Relaxed structures from a DFT study of Ge on Sc's site at the coherent twin boundary on (111) in Al3Sc (Pm-3m); a mirror twin

They can include metastable forms, forms that only their symmetry keeps from distorting, and reference structures, such as a clean host or a free molecule. Many lattices were held, and may come from another functional. Learned potentials proposed many of the starting structures, and made any amorphous part.

A periodic cell with the fault and a point defect at one site (126 Al, 1 Ge and 41 Sc atoms), relaxed in r2SCAN:
168
Lattice="8.668 -5.0045 0 0 10.0089 0 0 0 32.944" pbc="T T T"
Sc 5.779 -3.336 1.232
Al 1.445 -0.835 1.237
Al 4.333 -0.835 1.237
Al 7.223 -0.834 1.232
Al -0.001 1.669 1.237
Sc 2.889 1.668 1.247
Al 5.779 1.669 1.237
Al 1.443 4.17 1.237
Al 4.335 4.17 1.237
Al 7.224 4.171 1.232
Sc 0 6.673 1.232
Al 2.889 6.672 1.232
Al 4.338 -2.502 3.594
Al 7.222 -2.506 3.594
Al 2.889 -0.004 3.607
Sc 5.78 -0.001 3.602
Al 1.441 2.504 3.607
Al 4.337 2.504 3.607
Al 7.225 2.499 3.594
Al 0.002 5.008 3.594
Sc 2.889 5.006 3.602
Al 5.776 5.008 3.594
Sc 8.666 5.004 3.602
Al 1.441 7.507 3.594
Al 7.233 -4.159 5.953
Al 5.764 -1.665 5.953
Sc 8.634 -1.649 5.959
Al 1.465 0.846 5.985
Al 4.314 0.846 5.985
Al 7.214 0.845 5.953
Al 2.889 3.313 5.985
Sc 5.812 3.356 5.959
Al 1.44 5.825 5.953
Al 4.339 5.825 5.953
Al 0.014 8.344 5.953
Sc 2.889 8.302 5.959
Sc 5.779 -3.336 8.291
Al 1.414 -0.774 8.291
Al 4.365 -0.774 8.291
Al 7.106 -0.766 8.291
Al 0.036 1.612 8.291
Al 5.742 1.612 8.291
Ge 2.889 1.668 8.291
Al 1.512 4.167 8.291
Al 4.267 4.167 8.291
Al 7.341 4.238 8.291
Al 2.889 6.537 8.291
Sc 0 6.673 8.291
Al 7.233 -4.159 10.629
Al 5.764 -1.665 10.629
Sc 8.634 -1.649 10.623
Al 1.465 0.846 10.596
Al 4.314 0.846 10.596
Al 7.214 0.845 10.629
Al 2.889 3.313 10.596
Sc 5.812 3.356 10.623
Al 1.44 5.825 10.629
Al 4.339 5.825 10.629
Al 0.014 8.344 10.629
Sc 2.889 8.302 10.623
Al 4.338 -2.502 12.988
Al 7.222 -2.506 12.988
Al 2.889 -0.004 12.975
Sc 5.78 -0.001 12.98
Al 1.441 2.504 12.975
Al 4.337 2.504 12.975
Al 7.225 2.499 12.988
Al 0.002 5.008 12.988
Sc 2.889 5.006 12.98
Al 5.776 5.008 12.988
Sc 8.666 5.004 12.98
Al 1.441 7.507 12.988
Sc 5.779 -3.336 15.35
Al 1.445 -0.835 15.345
Al 4.333 -0.835 15.345
Al 7.223 -0.834 15.35
Al -0.001 1.669 15.345
Sc 2.889 1.668 15.335
Al 5.779 1.669 15.345
Al 1.443 4.17 15.345
Al 4.335 4.17 15.345
Al 7.224 4.171 15.35
Sc 0 6.673 15.35
Al 2.889 6.672 15.35
Al 7.225 -4.171 17.707
Sc 2.889 -1.669 17.706
Al 5.778 -1.667 17.707
Al 1.445 0.834 17.702
Al 4.334 0.834 17.702
Al 7.222 0.834 17.707
Sc -0.001 3.337 17.706
Al 2.889 3.336 17.702
Sc 5.779 3.337 17.706
Al 1.446 5.838 17.707
Al 4.333 5.838 17.707
Al 0 8.342 17.707
Al 4.333 -2.501 20.067
Al 7.225 -2.501 20.067
Sc 0.001 0 20.074
Al 2.889 -0.002 20.066
Sc 5.778 0 20.074
Al 1.443 2.503 20.066
Al 4.335 2.503 20.066
Al 7.222 2.503 20.067
Al 0 5.003 20.067
Sc 2.889 5.003 20.074
Al 5.779 5.003 20.067
Al 1.446 7.508 20.067
Sc 5.779 -3.336 22.436
Al 1.446 -0.835 22.418
Al 4.332 -0.835 22.418
Al 7.224 -0.834 22.419
Al 0 1.67 22.418
Sc 2.889 1.668 22.433
Al 5.778 1.67 22.418
Al 1.443 4.169 22.418
Al 4.336 4.169 22.418
Al 7.223 4.17 22.419
Sc 0 6.673 22.436
Al 2.889 6.673 22.419
Al 7.299 -4.213 24.763
Sc 8.667 -1.667 24.763
Al 5.778 -1.581 24.763
Al 1.373 0.793 24.763
Al 4.406 0.793 24.763
Al 7.148 0.791 24.763
Sc 5.78 3.337 24.763
Al 2.889 3.419 24.763
Al 1.519 5.794 24.763
Al 4.259 5.794 24.763
Sc 2.889 8.339 24.763
Al 0.001 8.428 24.763
Sc 5.779 -3.336 27.089
Al 1.446 -0.835 27.107
Al 4.332 -0.835 27.107
Al 7.224 -0.834 27.107
Al 0 1.67 27.107
Sc 2.889 1.668 27.093
Al 5.778 1.67 27.107
Al 1.443 4.169 27.107
Al 4.336 4.169 27.107
Al 7.223 4.17 27.107
Sc 0 6.673 27.089
Al 2.889 6.673 27.107
Al 4.333 -2.501 29.459
Al 7.225 -2.501 29.459
Sc 0.001 0 29.452
Al 2.889 -0.002 29.46
Sc 5.778 0 29.452
Al 1.443 2.503 29.46
Al 4.335 2.503 29.46
Al 7.222 2.503 29.459
Al 0 5.003 29.459
Sc 2.889 5.003 29.452
Al 5.779 5.003 29.459
Al 1.446 7.508 29.459
Al 7.225 -4.171 31.819
Sc 2.889 -1.669 31.82
Al 5.778 -1.667 31.819
Al 1.445 0.834 31.823
Al 4.334 0.834 31.823
Al 7.222 0.834 31.819
Sc -0.001 3.337 31.82
Al 2.889 3.336 31.823
Sc 5.779 3.337 31.82
Al 1.446 5.838 31.819
Al 4.333 5.838 31.819
Al 0 8.342 31.819

A periodic cell with the fault and a point defect at one site (126 Al, 1 Ge and 41 Sc atoms), relaxed in r2SCAN:
168
Lattice="8.668 -5.0045 0 0 10.0089 0 0 0 32.944" pbc="T T T"
Sc 5.779 -3.33 1.228
Al 8.665 -3.338 1.232
Al 4.334 -0.83 1.232
Al 7.223 -0.83 1.232
Sc 2.884 1.665 1.228
Al 5.779 1.668 1.248
Al 1.448 4.168 1.232
Al 4.334 4.171 1.248
Al 7.224 4.171 1.248
Sc 0.006 6.669 1.228
Al 2.893 6.671 1.232
Al 1.441 9.173 1.232
Al 7.226 -2.511 3.599
Sc 0.025 0.014 3.595
Al 2.898 0.002 3.599
Sc 5.779 -0.028 3.595
Al 8.659 0.002 3.599
Al 1.451 2.508 3.599
Al 4.33 2.5 3.607
Al 7.228 2.5 3.607
Sc 2.865 5.019 3.595
Al 5.779 5.009 3.607
Al 1.438 7.513 3.599
Al 4.332 7.498 3.599
Ge 5.779 3.336 5.787
Al 5.779 -1.669 5.949
Al 1.446 0.835 5.949
Al 1.444 5.839 5.949
Sc 2.889 -1.668 5.969
Al 4.347 0.866 5.953
Al 7.21 0.866 5.953
Sc 0 3.336 5.969
Al 2.923 3.332 5.953
Al 8.634 3.332 5.953
Al 4.355 5.811 5.953
Al 7.202 5.811 5.953
Al 5.779 1.651 8.247
Al 4.319 4.179 8.247
Al 7.238 4.179 8.247
Al 8.645 -3.432 8.287
Sc 5.779 -3.297 8.313
Al 4.405 -0.766 8.287
Al 7.152 -0.766 8.287
Sc 2.856 1.649 8.313
Al 1.539 4.198 8.287
Al 2.912 6.577 8.287
Sc 0.034 6.653 8.313
Al 1.35 9.203 8.287
Sc 2.889 -1.668 10.61
Al 5.779 -1.659 10.645
Al 1.436 0.829 10.645
Al 4.334 0.837 10.639
Al 7.223 0.837 10.639
Sc 0 3.336 10.61
Al 2.892 3.335 10.639
Sc 5.779 3.336 10.601
Al 8.666 3.335 10.639
Al 1.453 5.834 10.645
Al 4.336 5.837 10.639
Al 7.221 5.837 10.639
Al 4.336 -2.504 12.987
Al 7.221 -2.504 12.987
Al 2.89 0.003 12.987
Sc 5.779 0.001 12.988
Al 1.447 2.501 12.987
Al 4.334 2.502 12.99
Al 7.223 2.502 12.99
Al 0 5.008 12.987
Sc 2.89 5.004 12.988
Al 5.779 5.005 12.99
Sc 8.667 5.004 12.988
Al 1.442 7.505 12.987
Sc 5.779 -3.337 15.355
Al 1.443 -0.834 15.351
Al 4.335 -0.833 15.351
Al 7.223 -0.833 15.351
Al -0.001 1.667 15.351
Sc 2.89 1.668 15.355
Al 5.779 1.668 15.351
Al 1.446 4.17 15.351
Al 4.334 4.17 15.351
Al 7.223 4.17 15.351
Sc 0 6.673 15.355
Al 2.89 6.671 15.351
Al 7.224 -4.171 17.71
Sc 2.889 -1.668 17.709
Al 5.779 -1.668 17.711
Al 1.445 0.834 17.711
Al 4.335 0.834 17.71
Al 7.222 0.834 17.71
Sc 0 3.336 17.709
Al 2.889 3.337 17.71
Sc 5.779 3.336 17.707
Al 1.445 5.839 17.711
Al 4.333 5.838 17.71
Al 0 8.342 17.71
Al 4.333 -2.502 20.069
Al 7.224 -2.502 20.069
Sc 0.001 0 20.078
Al 2.889 -0.001 20.069
Sc 5.779 -0.001 20.078
Al 1.444 2.503 20.069
Al 4.336 2.503 20.07
Al 7.221 2.503 20.07
Al 0 5.004 20.069
Sc 2.889 5.005 20.078
Al 5.779 5.002 20.07
Al 1.445 7.507 20.069
Sc 5.779 -3.337 22.437
Al 1.446 -0.835 22.42
Al 4.333 -0.835 22.42
Al 7.225 -0.835 22.42
Al 0 1.67 22.42
Sc 2.89 1.668 22.437
Al 5.779 1.67 22.42
Al 1.443 4.17 22.42
Al 4.335 4.17 22.42
Al 7.222 4.17 22.42
Sc 0 6.673 22.437
Al 2.889 6.674 22.42
Al 7.297 -4.214 24.763
Sc 2.889 -1.668 24.764
Al 5.779 -1.583 24.762
Al 1.371 0.791 24.762
Al 4.408 0.792 24.763
Al 7.149 0.792 24.763
Sc 0 3.336 24.764
Sc 5.779 3.336 24.765
Al 2.89 3.422 24.763
Al 1.519 5.796 24.762
Al 4.26 5.795 24.763
Al -0.001 8.426 24.763
Sc 5.779 -3.337 27.089
Al 1.446 -0.835 27.107
Al 4.332 -0.835 27.107
Al 7.225 -0.835 27.107
Al 0 1.67 27.107
Sc 2.89 1.668 27.089
Al 5.779 1.672 27.107
Al 1.443 4.169 27.107
Al 4.337 4.169 27.107
Al 7.22 4.169 27.107
Sc 0 6.673 27.089
Al 2.889 6.674 27.107
Sc 5.779 0.001 29.447
Sc 2.89 5.004 29.447
Sc 8.667 5.004 29.447
Al 4.333 -2.502 29.457
Al 7.224 -2.502 29.457
Al 2.89 -0.001 29.457
Al 1.444 2.503 29.457
Al 4.336 2.503 29.46
Al 7.221 2.503 29.46
Al 0 5.004 29.457
Al 5.779 5.002 29.46
Al 1.445 7.507 29.457
Al 7.223 -4.17 31.817
Sc 2.889 -1.668 31.819
Al 5.779 -1.665 31.814
Al 1.442 0.832 31.814
Al 4.334 0.834 31.817
Al 7.224 0.834 31.817
Sc 0 3.336 31.819
Al 2.889 3.336 31.817
Sc 5.779 3.336 31.837
Al 1.447 5.837 31.814
Al 4.334 5.839 31.817
Al 0 8.341 31.817

A periodic cell with the fault and a point defect at one site (126 Al, 1 Ge and 41 Sc atoms), relaxed in r2SCAN:
168
Lattice="8.668 -5.0045 0 0 10.0089 0 0 0 32.944" pbc="T T T"
Sc 5.749 -3.319 1.217
Al 4.328 -0.824 1.233
Al 7.217 -0.845 1.233
Sc 2.919 1.685 1.217
Al 5.791 1.668 1.233
Al 1.451 4.16 1.233
Al 4.34 4.181 1.233
Sc 0 6.638 1.217
Al 2.877 6.673 1.233
Al 1.421 -0.821 1.268
Al 0 1.641 1.268
Al 7.247 4.184 1.268
Al 4.335 -2.503 3.591
Al 7.242 -2.536 3.591
Al 2.851 0.001 3.591
Sc 5.779 0 3.6
Al 1.426 2.468 3.591
Al 4.333 2.502 3.591
Al 7.243 2.536 3.591
Al 0 5.006 3.591
Sc 2.889 5.004 3.6
Al 5.817 5.005 3.591
Al 1.425 7.54 3.591
Ge 0 0 3.658
Al 7.237 -4.178 5.924
Al 5.792 -1.672 5.943
Al 1.431 0.826 5.924
Al 4.324 0.824 5.943
Al 7.22 0.847 5.943
Al 2.876 3.333 5.943
Al 4.344 5.829 5.943
Al 1.448 5.852 5.943
Al 0 8.356 5.924
Sc 2.917 -1.684 5.978
Sc 5.751 3.321 5.978
Sc 0 3.368 5.978
Sc 5.774 -3.334 8.292
Al 1.367 -0.789 8.285
Al 4.407 -0.789 8.295
Al 7.148 -0.793 8.295
Al 0 1.578 8.285
Al 5.781 1.582 8.295
Sc 2.894 1.671 8.292
Al 1.52 4.212 8.295
Al 4.261 4.215 8.295
Al 7.301 4.215 8.285
Al 2.887 6.587 8.295
Sc 0 6.668 8.292
Al 7.222 -4.169 10.636
Sc 2.886 -1.666 10.621
Al 5.778 -1.67 10.637
Al 1.446 0.835 10.636
Al 4.333 0.835 10.637
Al 7.225 0.834 10.637
Sc 0 3.333 10.621
Al 2.89 3.335 10.637
Sc 5.782 3.338 10.621
Al 1.443 5.839 10.637
Al 4.335 5.84 10.637
Al 0 8.339 10.636
Al 4.334 -2.503 12.989
Al 7.222 -2.503 12.99
Sc 0 0 12.982
Al 2.889 0.002 12.99
Sc 5.779 0 12.981
Al 1.446 2.501 12.99
Al 4.334 2.502 12.989
Al 7.225 2.501 12.99
Al 0 5.005 12.989
Sc 2.889 5.004 12.981
Al 5.779 5.006 12.99
Al 1.443 7.506 12.99
Al 1.444 -0.834 15.349
Al 4.335 -0.833 15.349
Al 7.222 -0.833 15.349
Al 0 1.667 15.349
Al 5.779 1.667 15.349
Al 1.446 4.171 15.349
Al 4.333 4.171 15.349
Al 7.224 4.171 15.349
Al 2.889 6.671 15.349
Sc 5.779 -3.336 15.351
Sc 2.889 1.668 15.351
Sc 0 6.673 15.351
Al 7.224 -4.171 17.71
Sc 2.89 -1.668 17.706
Al 5.779 -1.668 17.709
Al 1.444 0.834 17.71
Al 4.335 0.834 17.709
Al 7.223 0.834 17.709
Sc 0 3.337 17.706
Al 2.889 3.337 17.709
Sc 5.778 3.336 17.706
Al 1.445 5.838 17.709
Al 4.333 5.838 17.709
Al 0 8.342 17.71
Al 4.333 -2.502 20.069
Al 7.225 -2.501 20.069
Sc 0 0 20.075
Al 2.889 -0.002 20.069
Sc 5.779 0 20.074
Al 1.443 2.503 20.069
Al 4.335 2.503 20.069
Al 7.222 2.503 20.069
Al 0 5.003 20.069
Sc 2.889 5.004 20.074
Al 5.779 5.003 20.069
Al 1.446 7.508 20.069
Sc 5.778 -3.336 22.437
Al 1.446 -0.835 22.418
Al 4.333 -0.835 22.419
Al 7.224 -0.835 22.419
Al 0 1.67 22.418
Sc 2.89 1.669 22.437
Al 5.779 1.67 22.419
Al 1.444 4.169 22.419
Al 4.335 4.17 22.419
Al 7.222 4.169 22.418
Sc 0 6.672 22.437
Al 2.889 6.674 22.419
Al 7.299 -4.214 24.762
Sc 2.889 -1.668 24.761
Al 5.779 -1.581 24.761
Al 1.369 0.79 24.762
Al 4.409 0.79 24.761
Al 7.148 0.791 24.761
Sc 0 3.336 24.761
Sc 5.779 3.336 24.761
Al 2.889 3.423 24.761
Al 1.52 5.795 24.761
Al 4.259 5.795 24.761
Al 0 8.428 24.762
Sc 5.779 -3.336 27.083
Al 1.445 -0.834 27.107
Al 4.332 -0.834 27.104
Al 7.225 -0.836 27.104
Al 0 1.669 27.107
Sc 2.889 1.668 27.083
Al 5.779 1.67 27.104
Al 1.443 4.169 27.104
Al 4.336 4.17 27.104
Al 7.223 4.17 27.107
Sc 0 6.673 27.083
Al 2.889 6.674 27.104
Sc 5.779 0 29.447
Sc 2.889 5.004 29.447
Al 4.333 -2.501 29.452
Al 7.224 -2.501 29.455
Sc 0 0 29.459
Al 2.89 -0.002 29.455
Al 1.444 2.504 29.455
Al 4.335 2.503 29.452
Al 7.222 2.503 29.455
Al 0 5.003 29.452
Al 5.778 5.003 29.455
Al 1.446 7.507 29.455
Al 7.222 -4.169 31.826
Sc 2.892 -1.67 31.817
Al 5.78 -1.666 31.812
Al 1.446 0.835 31.826
Al 4.335 0.832 31.812
Al 7.221 0.835 31.812
Sc 0 3.339 31.817
Al 2.888 3.338 31.812
Sc 5.776 3.335 31.817
Al 1.447 5.839 31.812
Al 4.333 5.836 31.812
Al 0 8.339 31.826

A periodic cell with the fault and a point defect at one site (126 Al, 1 Ge and 41 Sc atoms), relaxed in r2SCAN:
168
Lattice="8.668 -5.0045 0 0 10.0089 0 0 0 32.944" pbc="T T T"
Sc 5.779 -3.336 1.227
Al 1.465 -0.797 1.226
Al 4.313 -0.797 1.226
Al 7.226 -0.835 1.232
Al 0.043 1.668 1.226
Al 5.736 1.668 1.226
Al 1.466 4.134 1.226
Al 4.312 4.134 1.226
Al 7.221 4.169 1.232
Sc 0 6.673 1.227
Al 2.889 6.675 1.232
Ge 2.889 1.668 1.442
Al 4.34 -2.495 3.59
Al 7.227 -2.511 3.59
Al 2.889 -0.005 3.593
Sc 5.809 -0.017 3.61
Al 1.441 2.505 3.593
Al 4.338 2.505 3.593
Al 7.22 2.493 3.59
Al 0.01 5.006 3.59
Sc 2.889 5.039 3.61
Al 5.769 5.006 3.59
Sc 8.638 4.987 3.61
Al 1.439 7.514 3.59
Al 7.222 -4.167 5.95
Al 5.777 -1.671 5.95
Al 1.443 0.833 5.94
Al 4.336 0.833 5.94
Al 7.225 0.837 5.95
Al 2.889 3.338 5.94
Al 1.441 5.838 5.95
Al 4.338 5.838 5.95
Al 0.002 8.338 5.95
Sc 8.662 -1.664 5.967
Sc 5.785 3.34 5.967
Sc 2.889 8.333 5.967
Sc 5.779 -3.336 8.292
Al 1.372 -0.793 8.293
Al 4.407 -0.793 8.293
Al 7.149 -0.791 8.294
Al 0 1.584 8.293
Al 5.779 1.584 8.293
Sc 2.889 1.668 8.283
Al 1.517 4.213 8.293
Al 4.262 4.213 8.293
Al 7.298 4.213 8.294
Al 2.889 6.586 8.294
Sc 0 6.673 8.292
Al 7.224 -4.17 10.636
Al 5.778 -1.668 10.636
Sc 8.666 -1.667 10.62
Al 1.446 0.835 10.635
Al 4.332 0.835 10.635
Al 7.223 0.835 10.636
Al 2.889 3.334 10.635
Sc 5.78 3.337 10.62
Al 1.444 5.838 10.636
Al 4.334 5.838 10.636
Al 0.001 8.341 10.636
Sc 2.889 8.339 10.62
Al 4.335 -2.503 12.988
Al 7.223 -2.503 12.988
Sc 0 0 12.982
Al 2.889 0.003 12.987
Sc 5.779 0 12.982
Al 1.447 2.501 12.987
Al 4.332 2.501 12.987
Al 7.224 2.502 12.988
Al 0 5.005 12.988
Sc 2.889 5.004 12.982
Al 5.778 5.005 12.988
Al 1.444 7.506 12.988
Al 1.444 -0.834 15.348
Al 4.335 -0.834 15.348
Al 7.222 -0.833 15.349
Al 0 1.667 15.348
Sc 2.889 1.668 15.349
Al 5.779 1.667 15.348
Al 1.445 4.171 15.348
Al 4.333 4.171 15.348
Al 7.225 4.171 15.349
Al 2.889 6.671 15.349
Sc 5.779 -3.336 15.352
Sc 0 6.673 15.352
Al 7.225 -4.171 17.707
Sc 2.889 -1.669 17.705
Al 5.778 -1.666 17.707
Al 1.443 0.833 17.707
Al 4.335 0.833 17.707
Al 7.222 0.833 17.707
Sc -0.001 3.337 17.705
Al 2.889 3.338 17.707
Sc 5.779 3.337 17.705
Al 1.446 5.838 17.707
Al 4.333 5.838 17.707
Al 0 8.343 17.707
Al 4.332 -2.501 20.067
Al 7.225 -2.501 20.067
Sc 0 0 20.073
Al 2.889 -0.003 20.066
Sc 5.779 0 20.073
Al 1.442 2.504 20.066
Al 4.336 2.504 20.066
Al 7.221 2.503 20.067
Al 0 5.002 20.067
Sc 2.889 5.005 20.073
Al 5.779 5.002 20.067
Al 1.446 7.508 20.067
Sc 5.779 -3.336 22.436
Al 1.446 -0.835 22.415
Al 4.333 -0.835 22.415
Al 7.225 -0.835 22.415
Al 0 1.67 22.415
Sc 2.889 1.668 22.434
Al 5.779 1.67 22.415
Al 1.443 4.17 22.415
Al 4.335 4.17 22.415
Al 7.222 4.17 22.415
Sc 0 6.673 22.436
Al 2.889 6.674 22.415
Al 7.299 -4.213 24.759
Sc 8.667 -1.668 24.756
Al 5.778 -1.581 24.759
Al 1.373 0.792 24.761
Al 4.406 0.792 24.761
Al 7.147 0.791 24.759
Sc 5.78 3.337 24.756
Al 2.889 3.42 24.761
Al 1.52 5.794 24.759
Al 4.259 5.794 24.759
Sc 2.889 8.34 24.756
Al 0.001 8.428 24.759
Sc 5.779 -3.336 27.081
Al 1.448 -0.835 27.102
Al 4.331 -0.835 27.102
Al 7.224 -0.835 27.098
Al 0.001 1.671 27.102
Sc 2.889 1.668 27.1
Al 5.778 1.671 27.102
Al 1.442 4.168 27.102
Al 4.336 4.168 27.102
Al 7.223 4.17 27.098
Sc 0 6.673 27.081
Al 2.889 6.673 27.098
Al 4.334 -2.5 29.449
Al 7.226 -2.504 29.449
Sc 5.783 -0.002 29.443
Al 7.221 2.501 29.449
Al 0.002 5.003 29.449
Sc 2.889 5.009 29.443
Al 5.776 5.003 29.449
Sc 8.664 5.002 29.443
Al 1.445 7.509 29.449
Al 2.889 -0.007 29.464
Al 1.438 2.506 29.464
Al 4.34 2.506 29.464
Al 7.234 -4.16 31.814
Al 5.765 -1.664 31.814
Sc 8.639 -1.651 31.803
Al 7.213 0.844 31.814
Sc 5.808 3.353 31.803
Al 1.441 5.825 31.814
Al 4.338 5.825 31.814
Al 0.014 8.345 31.814
Sc 2.889 8.307 31.803
Al 1.474 0.851 31.858
Al 4.304 0.851 31.858
Al 2.889 3.302 31.858
